Relaxed structures from a DFT study of gaseous SnH2(thf); name: dihydrido(tetrahydrofuran)tin

They can include metastable forms and fragments. An ion may have rearranged or come apart. Learned potentials proposed many of the starting structures.

The neutral form of SnH2(thf) (4 C, 10 H, 1 O and 1 Sn atoms, singlet), relaxed in ωB97X-D3(BJ):
16
pbc="F F F"
Sn 2.343 -1.244 1.52
H 1.221 -2.561 1.105
H 1.436 -0.848 2.986
C -0.45 0.782 -1.456
C -1.362 0.829 -0.205
C -0.589 0.038 0.855
O 0.784 0.101 0.42
C 0.749 -0.057 -1.01
H -0.948 0.332 -2.327
H -0.129 1.794 -1.741
H -2.35 0.382 -0.387
H -1.521 1.867 0.121
H -0.627 0.456 1.869
H -0.891 -1.022 0.892
H 0.615 -1.128 -1.242
H 1.719 0.279 -1.401

The cation of SnH2(thf) (4 C, 10 H, 1 O and 1 Sn atoms, charge +1, doublet), relaxed in ωB97X-D3(BJ):
16
pbc="F F F"
Sn 2.379 -0.737 1.746
H 1.101 -2.931 1.432
H 0.73 -2.67 2.055
C -0.383 0.758 -1.437
C -1.351 0.737 -0.25
C -0.418 0.725 0.949
O 0.773 -0.008 0.469
C 0.71 -0.196 -0.994
H -0.85 0.43 -2.377
H 0.026 1.769 -1.593
H -1.971 -0.173 -0.267
H -2.024 1.606 -0.228
H -0.082 1.731 1.24
H -0.803 0.19 1.827
H 0.454 -1.251 -1.176
H 1.708 0.022 -1.397

The anion of SnH2(thf) (4 C, 10 H, 1 O and 1 Sn atoms, charge -1, doublet), relaxed in ωB97X-D3(BJ):
16
pbc="F F F"
Sn 3.548 0.315 0.791
H 2.299 -0.937 0.461
H 2.375 1.268 1.767
C -0.765 0.244 0.827
C -0.343 0.997 -0.455
C -0.408 -0.085 -1.54
O -1.354 -1.046 -1.069
C -1.069 -1.176 0.324
H -1.659 0.701 1.281
H 0.047 0.243 1.568
H 0.671 1.413 -0.36
H -1.041 1.82 -0.681
H 0.582 -0.561 -1.661
H -0.758 0.277 -2.52
H -1.942 -1.647 0.802
H -0.185 -1.825 0.464

The neutral form of SnH(thf) (4 C, 9 H, 1 O and 1 Sn atoms, doublet), relaxed in ωB97X-D3(BJ):
15
pbc="F F F"
Sn 2.604 -1.241 -0.685
H 2.047 -1.33 1.007
C -0.871 -0.201 0.865
C -0.144 1.127 0.551
C 0.234 0.993 -0.922
O 0.419 -0.421 -1.118
C -0.643 -1.064 -0.386
H -0.44 -0.679 1.755
H -1.946 -0.054 1.045
H 0.766 1.218 1.161
H -0.769 2.013 0.733
H -0.577 1.331 -1.593
H 1.17 1.493 -1.204
H -1.533 -1.093 -1.037
H -0.317 -2.091 -0.173

The cation of SnH(thf) (4 C, 9 H, 1 O and 1 Sn atoms, charge +1, singlet), relaxed in ωB97X-D3(BJ):
15
pbc="F F F"
Sn 2.28 -1.281 -1.78
H 1.793 -2.794 -1.04
C -1.206 0.01 0.716
C -0.416 1.316 0.582
C 0.414 1.075 -0.665
O 0.711 -0.373 -0.618
C -0.181 -1.05 0.356
H -1.608 -0.146 1.727
H -2.049 -0.01 0.007
H 0.236 1.473 1.456
H -1.061 2.199 0.474
H -0.147 1.262 -1.592
H 1.374 1.608 -0.693
H -0.588 -1.941 -0.139
H 0.447 -1.349 1.208

The anion of SnH(thf) (4 C, 9 H, 1 O and 1 Sn atoms, charge -1, triplet), relaxed in ωB97X-D3(BJ):
15
pbc="F F F"
Sn -2.366 1.154 2.769
H -1.56 1.709 1.252
C 0.8 -0.509 0.637
C -0.408 -1.058 -0.156
C -0.47 -0.143 -1.388
O 0.855 0.359 -1.562
C 1.307 0.646 -0.239
H 0.495 -0.153 1.632
H 1.577 -1.28 0.762
H -0.245 -2.106 -0.454
H -1.335 -1 0.434
H -1.166 0.695 -1.203
H -0.759 -0.657 -2.318
H 2.404 0.74 -0.272
H 0.871 1.602 0.105
